Computed properties of ZrSnS4 (Imm2)

ZrSnS4 was modelled from ZrSnSe4 (Imm2; itself a constructed crystal) by replacing Se by S.

We optimised the atoms and lattice with plane-wave r2SCAN+rVV10 in VASP, keeping the symmetry. We then ran the hybrid HSE06 (VASP) on the result. For comparison we relaxed it with rev-vdW-DF2 (VASP) and optPBE-vdW (VASP).

Computing times, on virtual CPUs of a shared Intel Xeon server
Method | k-points | One run
r2SCAN+rVV10 (VASP) | 9×9×9 | 2.7 min on 4 CPUs
rev-vdW-DF2 (VASP) | 9×9×9 | 2.1 min on 2 CPUs
optPBE-vdW (VASP) | 9×9×9 | 2.3 min on 2 CPUs
HSE06 (VASP) | 5×5×5 | 8.1 min on 16 CPUs
One run is the wall time to compute the 6-atom cell from scratch, at fixed geometry with those k-points, plus any analysis of its bands, orbitals and charges, which differs between methods.

The formation energy's elemental references include the S8 molecule. optPBE-vdW is a nonlocal van der Waals functional whose exchange was fitted to molecular dimers. optPBE-vdW typically makes a semiconductor's gap 1.0 eV too narrow.

Band gap (eV): r2SCAN+rVV10 gives 1.26, HSE06 gives 1.73, rev-vdW-DF2 gives 1.00, optPBE-vdW gives 1.17
Formation energy (eV/atom): r2SCAN+rVV10 gives −1.166, rev-vdW-DF2 gives −1.108, optPBE-vdW gives −1.115
Volume per atom (Å³): r2SCAN+rVV10 gives 23.66, rev-vdW-DF2 gives 23.44, optPBE-vdW gives 24.60
Harmonic-mean electron mass (m_e): r2SCAN+rVV10 gives 0.858, rev-vdW-DF2 gives 0.851

In r2SCAN+rVV10 the gap is nearly direct; the valence edge is mainly S p and Sn s; the conduction edge is mainly Zr d.

data_ZrSnS4
_symmetry_space_group_name_H-M 'Imm2'
_symmetry_Int_Tables_number 44
_cell_length_a 3.668
_cell_length_b 5.32
_cell_length_c 14.547
_cell_angle_alpha 90
_cell_angle_beta 90
_cell_angle_gamma 90
loop_
_atom_site_label
_atom_site_fract_x
_atom_site_fract_y
_atom_site_fract_z
S1 0.5 0 0.126
S2 0 0.5 0.0542
S3 0 0.3059 0.3915
Zr1 0 0 0.0012
Sn1 0 0 0.6798

Zr has 8 S at 2.58 to 2.77 Å; Sn has 4 S at 2.59 to 2.77 Å.